Relaxed structures from a DFT study of interstitial H at the inversion domain boundary of the type IDB* on (10-10) in InN (P63mc)

They can include metastable forms and reference structures, such as a clean host or a free molecule. Learned potentials proposed many of the starting structures, and made any amorphous part.

A guest at one site (HIn144N144, charge +1), relaxed in r2SCAN:
289
Lattice="10.6427 0 0 0 11.4441 0 0 0 36.9844" pbc="T T T"
In 7.098 5.726 0.946
In 0.003 0.006 0.957
In 3.549 0.006 0.957
In 7.098 0.009 0.955
N 0.003 3.557 0.971
N 3.549 3.557 0.971
N 7.098 3.556 0.976
In 0.002 5.727 0.951
In 3.551 5.727 0.951
N 0.001 9.279 0.962
N 3.552 9.279 0.962
N 7.098 9.283 0.959
N 1.777 0.695 1.993
N 5.323 0.696 1.988
N 8.873 0.696 1.988
In 1.776 2.864 1.984
In 5.321 2.865 1.988
In 8.875 2.865 1.988
N 1.776 6.414 1.984
N 5.327 6.417 1.98
N 8.869 6.417 1.98
In 1.776 8.585 1.966
In 5.327 8.588 1.971
In 8.868 8.588 1.971
In 1.778 0.007 4.031
In 5.331 0.01 4.025
In 8.867 0.01 4.025
In 1.778 5.707 4.015
In 5.337 5.714 4.011
In 8.86 5.714 4.011
N 1.778 9.283 4.024
N 5.333 9.283 4.03
N 8.865 9.283 4.03
N 1.778 3.539 4.051
N 5.313 3.544 4.055
N 8.885 3.544 4.055
N 0.001 6.422 5.018
N 3.554 6.423 5.018
In 0.001 8.582 5.007
In 3.555 8.582 5.007
In 7.099 8.576 5.045
N 0.003 0.677 5.079
N 3.552 0.677 5.079
N 7.099 0.694 5.063
In 0.015 2.851 5.082
In 3.54 2.85 5.082
In 7.099 2.859 5.055
N 7.099 6.405 5.066
In 7.1 0.021 7.115
N 7.1 3.541 7.119
N 3.564 3.607 7.119
N 10.636 3.608 7.119
In 7.1 5.705 7.117
In 3.65 5.796 7.052
In 10.55 5.796 7.052
N 0.011 9.19 7.1
N 3.547 9.19 7.1
N 7.1 9.301 7.092
In 3.617 11.353 7.087
In 10.583 11.352 7.087
H 1.778 1.448 7.754
N 1.778 0.482 8.089
N 5.318 0.667 8.119
N 8.882 0.667 8.118
In 5.314 2.88 8.116
In 8.886 2.88 8.116
N 5.358 6.417 8.132
N 8.841 6.417 8.132
In 1.779 8.518 8.098
In 5.355 8.613 8.118
In 8.846 8.613 8.118
N 1.779 6.15 8.159
In 1.779 3.692 8.285
N 1.779 8.581 10.239
In 5.328 0.664 10.286
In 8.874 0.664 10.285
In 1.779 0.757 10.251
N 1.779 2.944 10.265
N 5.325 2.87 10.273
N 8.876 2.87 10.273
In 5.331 6.403 10.295
In 8.87 6.403 10.295
N 5.324 8.611 10.272
N 8.877 8.611 10.272
In 1.779 6.406 10.355
N 0.034 0.02 11.253
N 3.525 0.02 11.253
In 3.583 3.558 11.305
In 7.1 3.551 11.267
In 10.618 3.558 11.305
N 3.565 5.719 11.296
N 7.1 5.717 11.284
N 10.636 5.719 11.296
In 0.013 9.294 11.253
In 3.545 9.294 11.253
In 7.101 9.276 11.277
N 7.101 11.439 11.28
In 0.01 0.693 13.33
In 3.548 0.693 13.331
In 7.101 0.703 13.336
N 0.007 2.86 13.333
N 3.551 2.86 13.333
N 7.1 2.87 13.318
In 7.1 6.418 13.342
N 0.009 8.601 13.301
N 3.549 8.601 13.301
N 7.1 8.585 13.321
In 0 6.433 13.352
In 3.558 6.433 13.352
N 1.779 0.003 14.343
N 5.324 0.003 14.336
N 8.877 0.003 14.336
N 1.779 5.731 14.345
In 1.779 9.278 14.348
In 5.325 9.277 14.345
In 8.875 9.277 14.345
In 1.779 3.559 14.36
In 5.33 3.553 14.357
In 8.871 3.553 14.357
N 5.327 5.724 14.35
N 8.873 5.724 14.35
In 1.779 0.694 16.401
In 5.325 0.691 16.398
In 8.875 0.691 16.397
N 1.778 2.864 16.396
N 5.326 2.861 16.395
N 8.873 2.861 16.395
In 1.779 6.415 16.406
In 5.327 6.416 16.407
In 8.873 6.416 16.407
N 1.779 8.585 16.387
N 5.324 8.586 16.386
N 8.876 8.586 16.386
N 0.005 0 17.413
N 3.552 0 17.413
N 7.1 0 17.409
In 0.004 3.552 17.425
In 3.553 3.552 17.425
In 7.1 3.551 17.425
N 0.004 5.722 17.417
N 3.552 5.722 17.417
N 7.1 5.721 17.418
In 0.005 9.274 17.42
In 3.552 9.274 17.42
In 7.1 9.274 17.417
In 0.004 0.689 19.469
In 3.552 0.689 19.469
In 7.099 0.688 19.467
N 0.004 2.859 19.465
N 3.552 2.859 19.465
N 7.099 2.858 19.465
In 0.004 6.411 19.472
In 3.551 6.411 19.472
In 7.099 6.412 19.472
N 0.004 8.582 19.461
N 3.551 8.582 19.461
N 7.099 8.582 19.459
In 5.325 3.55 20.492
In 8.873 3.55 20.492
In 1.778 3.55 20.492
N 1.778 5.72 20.487
N 5.325 5.72 20.487
N 8.873 5.72 20.487
In 1.778 9.273 20.489
In 5.326 9.272 20.488
In 8.873 9.272 20.488
N 1.778 11.442 20.485
N 5.326 11.442 20.484
N 8.872 11.442 20.484
In 1.777 0.687 22.539
In 5.325 0.687 22.538
In 8.872 0.687 22.539
N 1.777 2.858 22.535
N 5.324 2.858 22.535
N 8.872 2.858 22.535
In 1.777 6.409 22.541
In 5.324 6.409 22.541
In 8.872 6.409 22.541
N 1.777 8.58 22.533
N 5.325 8.58 22.532
N 8.872 8.58 22.532
In 0.003 3.554 23.553
In 3.551 3.554 23.553
In 7.098 3.554 23.553
N 0.003 5.721 23.557
N 3.551 5.721 23.557
N 7.098 5.721 23.557
In 0.003 9.276 23.551
In 3.551 9.276 23.551
In 7.098 9.276 23.551
N 0.003 11.443 23.556
N 3.551 11.443 23.556
N 7.098 11.443 23.556
In 0.002 0.687 25.613
In 3.55 0.687 25.613
In 7.097 0.687 25.614
N 0.002 2.851 25.601
N 3.55 2.851 25.601
N 7.097 2.851 25.601
In 0.002 6.409 25.615
In 3.55 6.409 25.615
In 7.097 6.409 25.615
N 0.002 8.573 25.599
N 3.55 8.573 25.599
N 7.097 8.573 25.599
N 1.776 0.012 26.602
N 5.324 0.012 26.603
N 8.871 0.012 26.603
In 1.776 3.527 26.6
In 5.324 3.527 26.6
In 8.871 3.527 26.6
N 1.776 5.734 26.603
N 5.324 5.734 26.603
N 8.871 5.734 26.603
In 1.776 9.25 26.598
In 5.324 9.25 26.598
In 8.871 9.25 26.598
In 1.775 0.034 28.762
In 5.323 0.034 28.762
In 8.87 0.034 28.762
N 1.775 3.55 28.762
N 5.323 3.55 28.762
N 8.87 3.55 28.762
In 1.775 5.756 28.762
In 5.323 5.756 28.763
In 8.87 5.756 28.763
N 1.775 9.272 28.759
N 5.323 9.272 28.76
N 8.87 9.272 28.76
In 0.001 2.875 29.749
In 3.549 2.875 29.749
In 7.097 2.875 29.749
In 0.002 8.597 29.747
In 3.549 8.597 29.747
In 7.097 8.597 29.747
N 0.002 0.71 29.764
N 3.549 0.71 29.764
N 7.097 0.71 29.764
N 0.002 6.432 29.763
N 3.549 6.432 29.763
N 7.097 6.432 29.763
In 0.001 0.007 31.809
In 3.549 0.007 31.809
In 7.097 0.007 31.81
N 0.001 3.561 31.809
N 3.549 3.561 31.809
N 7.097 3.562 31.809
In 0.002 5.728 31.808
In 3.549 5.728 31.808
In 7.097 5.728 31.808
N 0.002 9.284 31.806
N 3.549 9.284 31.806
N 7.097 9.284 31.806
N 1.775 0.702 32.83
N 5.323 0.702 32.83
N 8.871 0.702 32.83
In 1.775 2.873 32.824
In 5.323 2.873 32.825
In 8.87 2.873 32.825
N 1.775 6.424 32.829
N 5.323 6.424 32.828
N 8.871 6.424 32.828
In 1.775 8.595 32.821
In 5.323 8.595 32.82
In 8.87 8.595 32.82
In 1.776 0.009 34.872
In 5.323 0.01 34.872
In 8.871 0.01 34.872
N 1.776 3.56 34.881
N 5.323 3.56 34.882
N 8.87 3.56 34.882
In 1.776 5.73 34.87
In 5.322 5.73 34.869
In 8.871 5.73 34.869
N 1.776 9.283 34.877
N 5.323 9.284 34.876
N 8.871 9.284 34.876
N 0.002 0.699 35.903
N 3.549 0.699 35.903
N 7.097 0.7 35.901
In 0.002 2.869 35.897
In 3.549 2.869 35.897
In 7.097 2.87 35.899
N 0.002 6.422 35.898
N 3.549 6.422 35.898
N 7.097 6.422 35.895
In 0.001 8.592 35.889
In 3.55 8.592 35.889
In 7.097 8.592 35.888

A guest at one site (HIn144N144, charge +1), relaxed in r2SCAN:
289
Lattice="10.6427 0 0 0 11.4441 0 0 0 36.9844" pbc="T T T"
In 0 0.006 0.95
In 3.548 0.006 0.95
In 7.095 0.007 0.949
In 0 5.728 0.949
In 3.548 5.728 0.949
In 7.095 5.729 0.947
N 0 3.558 0.962
N 3.548 3.558 0.962
N 7.095 3.559 0.963
N 0 9.28 0.958
N 3.548 9.28 0.958
N 7.095 9.282 0.957
N 1.774 0.694 1.985
N 5.321 0.697 1.983
N 8.87 0.697 1.983
In 1.774 2.864 1.969
In 5.321 2.867 1.974
In 8.869 2.867 1.974
N 1.774 6.415 1.982
N 5.322 6.417 1.981
N 8.869 6.417 1.981
In 1.774 8.584 1.965
In 5.323 8.587 1.967
In 8.868 8.587 1.967
In 5.329 0.003 4.018
In 8.862 0.003 4.018
N 1.774 3.552 4.032
N 5.319 3.551 4.038
N 8.872 3.551 4.038
In 1.774 5.722 4.019
In 5.328 5.723 4.018
In 8.862 5.723 4.018
N 1.774 9.268 4.026
N 5.324 9.278 4.026
N 8.866 9.278 4.026
In 1.774 11.434 4.017
In 0.005 2.855 5.034
In 3.543 2.855 5.034
In 7.095 2.857 5.044
N 3.55 6.406 5.048
N 10.641 6.406 5.048
In 3.553 8.575 5.025
In 7.095 8.58 5.039
In 10.638 8.575 5.025
N 0.005 0.689 5.053
N 3.543 0.689 5.053
N 7.095 0.69 5.061
N 7.095 6.412 5.058
In 7.095 0.003 7.112
N 3.551 3.537 7.105
N 10.64 3.537 7.105
N 7.095 3.564 7.098
In 3.588 5.731 7.088
In 7.095 5.731 7.111
In 10.603 5.731 7.088
N 0.006 9.261 7.089
N 3.542 9.261 7.089
N 7.095 9.285 7.093
In 3.613 11.432 7.072
In 10.578 11.432 7.072
In 1.774 8.491 8.048
N 5.327 0.682 8.118
N 8.863 0.682 8.118
In 5.336 2.887 8.112
In 8.855 2.887 8.112
N 1.774 6.278 8.122
N 5.327 6.403 8.115
N 8.863 6.403 8.115
In 5.326 8.611 8.098
In 8.865 8.611 8.098
N 1.774 0.379 8.223
In 1.774 3.199 8.183
H 1.774 10.842 8.535
N 1.774 8.598 10.216
In 5.322 0.672 10.285
In 8.868 0.672 10.285
N 5.322 2.879 10.266
N 8.869 2.879 10.266
N 1.774 2.951 10.272
In 1.774 6.398 10.303
In 5.326 6.411 10.28
In 8.865 6.411 10.28
N 5.319 8.617 10.256
N 8.872 8.617 10.256
In 1.774 0.799 10.405
In 0.012 9.287 11.243
In 3.536 9.287 11.243
N 0.003 0.016 11.287
N 3.545 0.016 11.287
N 7.095 0.002 11.278
In 3.585 3.585 11.293
In 7.095 3.561 11.266
In 10.606 3.585 11.293
N 3.555 5.737 11.282
N 7.095 5.726 11.274
N 10.636 5.737 11.282
In 7.095 9.281 11.26
In 7.095 0.709 13.335
N 0.002 2.872 13.32
N 3.546 2.872 13.32
N 7.095 2.876 13.315
In 3.55 6.442 13.341
In 7.095 6.428 13.332
In 10.641 6.442 13.341
N 0.003 8.608 13.298
N 3.544 8.608 13.298
N 7.095 8.594 13.309
In 3.557 0.703 13.355
In 10.633 0.703 13.355
N 1.774 0.014 14.346
N 5.329 0.008 14.348
N 8.862 0.008 14.348
N 1.774 5.738 14.339
N 5.321 5.734 14.34
N 8.869 5.734 14.34
In 1.774 9.287 14.342
In 5.322 9.282 14.339
In 8.869 9.282 14.339
In 1.774 3.568 14.352
In 5.324 3.564 14.352
In 8.866 3.564 14.352
In 1.774 0.701 16.404
In 5.324 0.699 16.405
In 8.867 0.699 16.405
N 1.774 2.871 16.389
N 5.322 2.869 16.389
N 8.869 2.869 16.389
In 1.774 6.423 16.399
In 5.322 6.423 16.399
In 8.869 6.423 16.399
N 1.774 8.593 16.382
N 5.32 8.592 16.381
N 8.87 8.592 16.381
N 0 0.007 17.413
N 3.548 0.007 17.413
N 7.095 0.005 17.416
In 0 3.56 17.42
In 3.548 3.56 17.42
In 7.095 3.559 17.421
N 0 5.73 17.411
N 3.548 5.73 17.411
N 7.095 5.729 17.411
In 0 9.281 17.415
In 3.548 9.281 17.415
In 7.095 9.279 17.414
In 0 0.696 19.468
In 3.548 0.696 19.468
In 7.095 0.695 19.47
N 0 2.866 19.46
N 3.548 2.866 19.46
N 7.095 2.866 19.46
In 0 6.418 19.466
In 3.548 6.418 19.466
In 7.095 6.418 19.467
N 0 8.588 19.456
N 3.548 8.588 19.456
N 7.095 8.588 19.456
N 1.774 0.004 20.483
N 5.321 0.004 20.484
N 8.869 0.004 20.484
In 1.774 3.557 20.487
In 5.321 3.557 20.487
In 8.869 3.557 20.487
N 1.774 5.727 20.481
N 5.321 5.727 20.482
N 8.869 5.727 20.482
In 1.774 9.279 20.485
In 5.322 9.278 20.485
In 8.869 9.278 20.485
In 1.774 0.693 22.537
In 5.321 0.693 22.537
In 8.869 0.693 22.537
N 1.774 2.864 22.531
N 5.321 2.864 22.531
N 8.869 2.864 22.531
In 1.774 6.415 22.536
In 5.321 6.415 22.536
In 8.869 6.415 22.536
N 1.774 8.586 22.529
N 5.322 8.586 22.529
N 8.869 8.586 22.529
In 0 3.56 23.549
In 3.548 3.56 23.549
In 7.095 3.559 23.549
In 0 9.281 23.547
In 3.548 9.281 23.547
In 7.095 9.281 23.547
N 0 0.004 23.553
N 3.548 0.004 23.553
N 7.095 0.004 23.553
N 0 5.726 23.552
N 3.548 5.726 23.552
N 7.095 5.726 23.552
In 0 0.692 25.611
In 3.548 0.692 25.611
In 7.095 0.692 25.611
N 0 2.856 25.596
N 3.548 2.856 25.596
N 7.095 2.856 25.596
In 0 6.414 25.61
In 3.548 6.414 25.61
In 7.095 6.414 25.61
N 0 8.578 25.595
N 3.548 8.578 25.595
N 7.095 8.578 25.595
N 1.774 0.017 26.599
N 5.322 0.017 26.599
N 8.869 0.017 26.599
In 1.774 3.532 26.595
In 5.322 3.532 26.595
In 8.869 3.532 26.595
N 1.774 5.738 26.599
N 5.322 5.738 26.599
N 8.869 5.738 26.599
In 1.774 9.254 26.594
In 5.322 9.254 26.594
In 8.869 9.254 26.594
In 1.774 0.038 28.758
In 5.322 0.038 28.758
In 8.869 0.038 28.758
N 1.774 3.554 28.756
N 5.322 3.554 28.756
N 8.869 3.554 28.756
In 1.774 5.76 28.758
In 5.322 5.76 28.758
In 8.869 5.76 28.758
N 1.774 9.275 28.755
N 5.322 9.275 28.755
N 8.869 9.275 28.755
In 0 2.878 29.743
In 3.548 2.878 29.743
In 7.095 2.878 29.743
In 0 8.6 29.742
In 3.548 8.6 29.742
In 7.095 8.6 29.742
N 0 0.713 29.76
N 3.548 0.713 29.76
N 7.095 0.713 29.76
N 0 6.436 29.759
N 3.548 6.436 29.759
N 7.095 6.436 29.759
In 0 0.009 31.805
In 3.548 0.009 31.805
In 7.095 0.009 31.805
N 0 3.564 31.803
N 3.548 3.564 31.803
N 7.095 3.564 31.803
In 0 5.731 31.804
In 3.548 5.731 31.804
In 7.095 5.731 31.804
N 0 9.287 31.802
N 3.548 9.287 31.802
N 7.095 9.287 31.802
N 1.774 0.704 32.825
N 5.322 0.705 32.825
N 8.869 0.705 32.825
In 1.774 2.875 32.818
In 5.322 2.875 32.818
In 8.869 2.875 32.818
N 1.774 6.426 32.825
N 5.322 6.426 32.824
N 8.869 6.426 32.824
In 1.774 8.597 32.816
In 5.322 8.597 32.816
In 8.869 8.597 32.816
In 1.774 0.01 34.866
In 5.322 0.011 34.866
In 8.869 0.011 34.866
N 1.774 3.562 34.874
N 5.322 3.563 34.874
N 8.869 3.563 34.874
In 1.774 5.732 34.866
In 5.321 5.733 34.866
In 8.869 5.733 34.866
N 1.774 9.285 34.872
N 5.322 9.285 34.872
N 8.869 9.285 34.872
N 0 0.701 35.896
N 3.548 0.701 35.896
N 7.095 0.702 35.896
In 0 2.871 35.888
In 3.548 2.871 35.888
In 7.095 2.871 35.889
N 0 6.423 35.895
N 3.548 6.423 35.895
N 7.095 6.423 35.894
In 0 8.593 35.885
In 3.548 8.593 35.885
In 7.095 8.593 35.884
